Relaxed structures: F-43m GaSb(110) on P63/mmc SrIn2P2(10-12)

3 cells of GaSb(110) on 1 of SrIn2P2(10-12), with [1-10] along [1-210]; the film is strained by +5.0% and −4.9% in the plane and −0.6% along its normal. The learned potential PET-MAD placed the film on the substrate, for up to three pairs of terminations. DFT then relaxed up to 6 Å on each side of the interface, with the rest of the substrate held and the rest of the film rigid, and the same atoms of each slab alone.

The interface (33 Ga, 28 In, 28 P, 33 Sb and 14 Sr atoms), relaxed in r2SCAN+rVV10:
136
Lattice="4.1076 0 0 0 19.2436 0 0 0 60.48" pbc="T T F"
P 2.059 18.172 7.323
In 4.101 7.375 8.284
P 2.049 9.015 8.415
In 0.004 4.461 8.524
In 0.004 17.609 8.646
Sr 2.053 1.555 8.684
Sr 4.104 11.332 8.729
P 2.051 13.461 9.133
In 4.105 14.958 9.693
P 2.054 4.389 10.27
P 0.001 0.302 10.6
In 2.054 8.905 11.074
P 4.107 10.394 11.712
Sr 0 3.009 12.03
In 2.053 6.285 12.003
Sr 2.052 12.715 12.045
In 2.055 18.977 12.08
P 4.107 14.941 12.451
In 2.054 16.407 13.14
P 0 5.731 13.559
P 2.054 1.676 13.896
In 0 10.244 14.316
P 2.054 11.736 14.998
In 0 7.662 15.343
In 0 1.06 15.418
Sr 2.054 4.361 15.38
Sr 0 13.983 15.38
P 2.054 16.23 15.763
In 0 17.722 16.445
P 2.054 7.046 16.864
P 0 2.991 17.202
In 2.054 11.559 17.621
P 0 13.052 18.303
In 2.054 8.977 18.648
In 2.054 2.376 18.723
Sr 0 5.676 18.686
Sr 2.054 15.298 18.686
P 0 17.545 19.068
In 2.054 19.037 19.75
P 0 8.361 20.169
P 2.054 4.306 20.507
In 0 12.874 20.926
P 2.054 14.367 21.609
In 0 3.691 22.028
Sr 2.054 6.992 21.991
In 0 10.292 21.954
Sr 0 16.613 21.991
P 2.054 18.86 22.373
In 0 1.109 23.055
P 2.054 9.677 23.475
P 0 5.622 23.812
In 2.054 14.189 24.231
P 0.019 15.671 24.863
In 2.181 11.608 25.228
Sr 4.041 8.325 25.327
Sr 2.088 17.921 25.304
In 2.021 5.075 25.428
P 0.044 0.898 25.683
In 2.107 2.359 26.302
P 0.151 11.033 26.739
P 1.837 7.047 27.206
In 0.071 15.624 27.483
P 2.132 16.991 28.198
In 0.188 13.008 28.446
Sr 2.305 9.82 28.662
In 3.76 6.44 28.824
Sr 0.08 19.032 28.886
P 2.139 2.082 28.973
In 0.092 3.717 29.153
P 2.243 12.572 29.867
Ga 2.793 7.699 31.25
Sb 0.318 15.972 31.238
Sb 0.638 9.45 31.398
Ga 2.357 14.322 31.425
Ga 2.282 1.668 31.674
Sb 0.238 3.203 31.907
Ga 0.555 11.067 33.505
Ga 0.369 17.335 33.498
Sb 2.417 18.987 33.526
Sb 2.511 6.391 33.595
Sb 2.59 12.724 33.577
Ga 0.444 4.817 33.915
Ga 2.492 1.394 35.667
Ga 2.495 7.938 35.744
Sb 0.447 9.565 35.718
Ga 2.517 14.261 35.725
Sb 0.455 15.896 35.743
Sb 0.445 3.038 35.825
Ga 0.449 4.664 37.879
Sb 2.502 6.305 37.879
Ga 0.449 11.079 37.879
Sb 2.502 12.719 37.879
Ga 0.449 17.493 37.879
Sb 2.502 19.134 37.879
Ga 2.503 1.457 40.027
Sb 0.448 3.098 40.027
Ga 2.503 7.872 40.027
Sb 0.448 9.512 40.027
Ga 2.503 14.286 40.027
Sb 0.448 15.927 40.027
Ga 0.449 4.664 42.175
Sb 2.502 6.305 42.174
Ga 0.449 11.079 42.175
Sb 2.502 12.719 42.174
Ga 0.449 17.493 42.175
Sb 2.502 19.134 42.174
Ga 2.503 1.457 44.322
Sb 0.448 3.098 44.322
Ga 2.503 7.872 44.322
Sb 0.448 9.512 44.322
Ga 2.503 14.286 44.322
Sb 0.448 15.927 44.322
Ga 0.449 4.664 46.47
Sb 2.502 6.305 46.47
Ga 0.449 11.079 46.47
Sb 2.502 12.719 46.47
Ga 0.449 17.493 46.47
Sb 2.502 19.134 46.47
Ga 2.505 1.465 48.598
Sb 0.45 3.113 48.628
Ga 2.505 7.88 48.598
Sb 0.45 9.527 48.628
Ga 2.505 14.294 48.598
Sb 0.45 15.941 48.628
Sb 2.504 6.287 50.726
Sb 2.504 12.701 50.726
Sb 2.504 19.116 50.726
Ga 0.452 4.631 50.847
Ga 0.452 11.046 50.847
Ga 0.452 17.461 50.847
Ga 2.498 1.922 52.347
Ga 2.498 8.336 52.347
Ga 2.498 14.751 52.347
Sb 0.443 3.285 53.151
Sb 0.443 9.7 53.151
Sb 0.443 16.114 53.151

The slab of P63/mmc SrIn2P2(10-12) alone (28 In, 28 P and 14 Sr atoms), relaxed in r2SCAN+rVV10:
70
Lattice="4.1076 0 0 0 19.2436 0 0 0 35.84" pbc="T T F"
P 2.059 18.172 6.561
In 4.101 7.375 7.523
P 2.049 9.015 7.653
In 0.004 4.461 7.762
Sr 2.053 1.555 7.922
In 0.004 17.609 7.885
Sr 4.104 11.332 7.967
P 2.051 13.461 8.372
In 4.105 14.958 8.932
P 2.054 4.389 9.509
P 0.001 0.302 9.838
In 2.054 8.905 10.313
P 4.107 10.394 10.951
In 2.053 6.285 11.242
Sr 0 3.009 11.269
Sr 2.052 12.715 11.284
In 2.055 18.977 11.318
P 4.107 14.941 11.69
In 2.054 16.407 12.378
P 0 5.731 12.798
P 2.054 1.676 13.135
In 0 10.244 13.554
P 2.054 11.736 14.237
Sr 2.054 4.361 14.619
In 0 7.662 14.582
Sr 0 13.983 14.619
In 0 1.06 14.656
P 2.054 16.23 15.001
In 0 17.722 15.684
P 2.054 7.046 16.103
P 0 2.991 16.44
In 2.054 11.559 16.86
P 0 13.052 17.542
Sr 0 5.676 17.924
In 2.054 8.977 17.887
Sr 2.054 15.298 17.924
In 2.054 2.376 17.961
P 0 17.545 18.306
In 2.054 19.037 18.989
P 0 8.361 19.408
P 2.054 4.306 19.745
In 0 12.874 20.165
P 2.054 14.367 20.847
Sr 2.054 6.992 21.229
In 0 10.292 21.192
Sr 0 16.613 21.229
In 0 3.691 21.267
P 2.054 18.86 21.612
In 0 1.109 22.294
P 2.054 9.677 22.713
P 0 5.622 23.051
In 2.054 14.189 23.47
P 0 15.659 24.179
In 2.054 11.603 24.495
In 2.054 5.089 24.598
Sr 0.001 8.325 24.572
Sr 2.054 17.924 24.564
P 0.001 0.983 24.926
In 2.054 2.468 25.568
P 0 11.035 25.99
P 2.054 7.004 26.367
In 0 15.73 26.886
P 2.054 17.164 27.492
Sr 0.001 0.095 27.918
Sr 2.054 9.844 27.914
In 0 12.969 27.86
In 0.001 6.897 28.072
P 2.054 2.405 28.221
In 0 4.028 28.275
P 2.054 12.617 29.219

The strained slab of F-43m GaSb(110) alone (33 Ga and 33 Sb atoms), relaxed in r2SCAN+rVV10:
66
Lattice="4.1076 0 0 0 19.2436 0 0 0 35.84" pbc="T T F"
Sb 0.441 3.216 6.95
Sb 0.441 9.63 6.951
Sb 0.441 16.045 6.951
Ga 2.495 1.857 7.751
Ga 2.495 8.271 7.751
Ga 2.494 14.685 7.751
Ga 0.444 4.568 9.257
Ga 0.444 10.982 9.257
Ga 0.444 17.397 9.257
Sb 2.498 6.213 9.367
Sb 2.498 12.628 9.368
Sb 2.498 19.043 9.367
Ga 2.497 1.408 11.499
Sb 0.444 3.053 11.464
Ga 2.497 7.823 11.499
Sb 0.444 9.468 11.464
Ga 2.497 14.237 11.499
Sb 0.444 15.882 11.464
Ga 0.443 4.603 13.626
Sb 2.495 6.244 13.626
Ga 0.443 11.018 13.626
Sb 2.495 12.659 13.626
Ga 0.443 17.433 13.626
Sb 2.495 19.073 13.626
Ga 2.496 1.396 15.774
Sb 0.442 3.037 15.774
Ga 2.496 7.811 15.774
Sb 0.442 9.451 15.774
Ga 2.496 14.225 15.774
Sb 0.442 15.866 15.774
Ga 0.443 4.603 17.922
Sb 2.495 6.244 17.921
Ga 0.443 11.018 17.922
Sb 2.495 12.659 17.921
Ga 0.443 17.433 17.922
Sb 2.495 19.073 17.921
Ga 2.496 1.396 20.069
Sb 0.442 3.037 20.069
Ga 2.496 7.811 20.069
Sb 0.442 9.451 20.069
Ga 2.496 14.225 20.069
Sb 0.442 15.866 20.069
Ga 0.443 4.603 22.217
Sb 2.495 6.244 22.217
Ga 0.443 11.018 22.217
Sb 2.495 12.659 22.217
Ga 0.443 17.433 22.217
Sb 2.495 19.073 22.217
Ga 2.498 1.404 24.345
Ga 2.498 7.819 24.345
Ga 2.498 14.233 24.345
Sb 0.443 3.052 24.375
Sb 0.443 9.466 24.375
Sb 0.443 15.881 24.375
Sb 2.497 6.226 26.473
Sb 2.497 12.64 26.473
Sb 2.497 19.055 26.473
Ga 0.445 4.571 26.594
Ga 0.445 10.985 26.594
Ga 0.445 17.4 26.594
Ga 2.491 1.861 28.093
Ga 2.491 8.275 28.093
Ga 2.491 14.69 28.093
Sb 0.437 3.224 28.898
Sb 0.437 9.639 28.898
Sb 0.437 16.053 28.898

The interface (33 Ga, 28 In, 28 P, 33 Sb and 14 Sr atoms), relaxed in r2SCAN+rVV10:
136
Lattice="4.1076 0 0 0 19.2436 0 0 0 60.48" pbc="T T F"
P 0.005 3.063 7.064
In 4.104 7.535 8.498
P 2.05 9.117 8.619
Sr 2.057 1.756 8.775
In 4.107 4.764 8.855
Sr 4.104 11.333 8.966
In 0.009 17.607 9.19
P 2.05 13.477 9.34
In 4.103 14.865 10.014
P 2.054 4.395 10.489
P 0.002 0.362 10.819
In 2.054 8.914 11.293
P 4.106 10.41 11.93
In 2.053 6.302 12.242
Sr 0.001 3.042 12.264
Sr 2.051 12.668 12.298
In 2.056 18.985 12.336
P 4.107 14.926 12.687
In 2.054 16.407 13.369
P 0 5.731 13.788
P 2.054 1.676 14.125
In 0 10.244 14.545
P 2.054 11.736 15.227
In 0 1.06 15.647
Sr 2.054 4.361 15.609
In 0 7.662 15.572
Sr 0 13.983 15.609
P 2.054 16.23 15.992
In 0 17.722 16.674
P 2.054 7.046 17.093
P 0 2.991 17.431
In 2.054 11.559 17.85
P 0 13.052 18.532
Sr 0 5.676 18.915
In 2.054 8.977 18.877
Sr 2.054 15.298 18.915
In 2.054 2.376 18.952
P 0 17.545 19.297
In 2.054 19.037 19.979
P 0 8.361 20.399
P 2.054 4.306 20.736
In 0 12.874 21.155
P 2.054 14.367 21.838
Sr 2.054 6.992 22.22
In 0 10.292 22.183
Sr 0 16.613 22.22
In 0 3.691 22.257
P 2.054 18.86 22.602
In 0 1.109 23.284
P 2.054 9.677 23.704
P 0 5.622 24.041
In 2.054 14.189 24.46
P 4.087 15.625 25.126
Sr 1.997 17.899 25.484
In 2.058 5.005 25.57
Sr 0.034 8.373 25.562
In 2.137 11.622 25.563
P 4.03 0.925 25.906
In 1.958 2.371 26.667
P 0.108 11.061 27.16
P 2.101 6.954 27.291
In 3.954 15.65 27.746
P 1.911 16.985 28.36
In 0.06 6.121 28.645
Sr 3.953 19.099 28.74
In 0.395 13.094 28.904
Sr 2.153 9.687 29.085
P 1.853 1.951 29.51
In 3.899 3.577 29.747
P 0.115 7.895 30.5
Sb 3.812 11.478 31.555
Ga 1.775 13.127 31.561
Ga 1.863 0.426 31.683
Ga 2.172 7.338 31.668
Sb 3.909 18.006 31.653
Sb 2.338 4.743 31.983
Sb 1.802 14.871 33.653
Sb 1.89 1.97 33.846
Ga 4.012 3.786 33.795
Ga 3.861 16.514 33.796
Ga 3.959 10.188 33.944
Sb 1.915 8.587 33.956
Ga 1.858 13.393 35.905
Ga 1.78 0.405 35.992
Sb 3.964 5.273 35.991
Ga 1.905 6.897 36.002
Sb 3.919 11.771 36.012
Sb 3.837 18.024 35.977
Sb 1.855 2.053 38.116
Ga 3.91 3.693 38.116
Sb 1.855 8.467 38.116
Ga 3.91 10.108 38.116
Sb 1.855 14.882 38.116
Ga 3.91 16.522 38.116
Ga 1.856 0.486 40.264
Sb 3.909 5.26 40.264
Ga 1.856 6.9 40.264
Sb 3.909 11.674 40.264
Ga 1.856 13.315 40.264
Sb 3.909 18.089 40.264
Sb 1.855 2.053 42.411
Ga 3.91 3.693 42.412
Sb 1.855 8.467 42.411
Ga 3.91 10.108 42.412
Sb 1.855 14.882 42.411
Ga 3.91 16.522 42.412
Ga 1.856 0.486 44.559
Sb 3.909 5.26 44.559
Ga 1.856 6.9 44.559
Sb 3.909 11.674 44.559
Ga 1.856 13.315 44.559
Sb 3.909 18.089 44.559
Sb 1.855 2.053 46.707
Ga 3.91 3.693 46.707
Sb 1.855 8.467 46.707
Ga 3.91 10.108 46.707
Sb 1.855 14.882 46.707
Ga 3.91 16.522 46.707
Ga 1.858 0.478 48.835
Ga 1.858 6.892 48.835
Ga 1.858 13.307 48.835
Sb 3.91 5.245 48.866
Sb 3.91 11.66 48.866
Sb 3.91 18.074 48.866
Sb 1.857 2.071 50.963
Sb 1.857 8.485 50.963
Sb 1.857 14.9 50.963
Ga 3.913 3.726 51.084
Ga 3.913 10.14 51.084
Ga 3.913 16.555 51.084
Ga 1.851 0.021 52.584
Ga 1.851 6.436 52.584
Ga 1.851 12.85 52.584
Sb 3.904 5.072 53.388
Sb 3.904 11.487 53.388
Sb 3.904 17.901 53.388

The slab of P63/mmc SrIn2P2(10-12) alone (28 In, 28 P and 14 Sr atoms), relaxed in r2SCAN+rVV10:
70
Lattice="4.1076 0 0 0 19.2436 0 0 0 38.4" pbc="T T F"
P 0.005 3.063 7.348
In 4.104 7.535 8.782
P 2.05 9.117 8.903
Sr 2.057 1.756 9.059
In 4.107 4.764 9.139
Sr 4.104 11.333 9.251
In 0.009 17.607 9.475
P 2.05 13.477 9.624
In 4.103 14.865 10.298
P 2.054 4.395 10.773
P 0.002 0.362 11.103
In 2.054 8.914 11.577
P 4.106 10.41 12.214
Sr 0.001 3.042 12.548
In 2.053 6.302 12.527
Sr 2.051 12.668 12.582
In 2.056 18.985 12.62
P 4.107 14.926 12.971
In 2.054 16.407 13.653
P 0 5.731 14.072
P 2.054 1.676 14.409
In 0 10.244 14.829
P 2.054 11.736 15.511
In 0 1.06 15.931
Sr 2.054 4.361 15.893
In 0 7.662 15.856
Sr 0 13.983 15.893
P 2.054 16.23 16.276
In 0 17.722 16.958
P 2.054 7.046 17.378
P 0 2.991 17.715
In 2.054 11.559 18.134
P 0 13.052 18.817
In 2.054 2.376 19.236
Sr 0 5.676 19.199
In 2.054 8.977 19.162
Sr 2.054 15.298 19.199
P 0 17.545 19.581
In 2.054 19.037 20.263
P 0 8.361 20.683
P 2.054 4.306 21.02
In 0 12.874 21.439
P 2.054 14.367 22.122
In 0 3.691 22.541
Sr 2.054 6.992 22.504
In 0 10.292 22.467
Sr 0 16.613 22.504
P 2.054 18.86 22.886
In 0 1.109 23.569
P 2.054 9.677 23.988
P 0 5.622 24.325
In 2.054 14.189 24.745
P 0.015 15.653 25.449
Sr 4.088 8.328 25.834
In 1.987 11.574 25.755
Sr 2.084 17.93 25.834
In 2.052 5.054 25.862
P 0.026 0.954 26.203
In 2.081 2.438 26.838
P 4.054 11.034 27.327
P 2.036 7.001 27.606
In 0.154 15.784 28.148
In 3.092 13.219 28.481
P 2.166 17.169 28.785
Sr 0.068 0.064 29.193
In 4.087 6.609 29.231
Sr 2.004 9.643 29.263
P 2.098 2.284 29.519
In 0.043 3.847 29.556
P 4.064 8.334 31.02
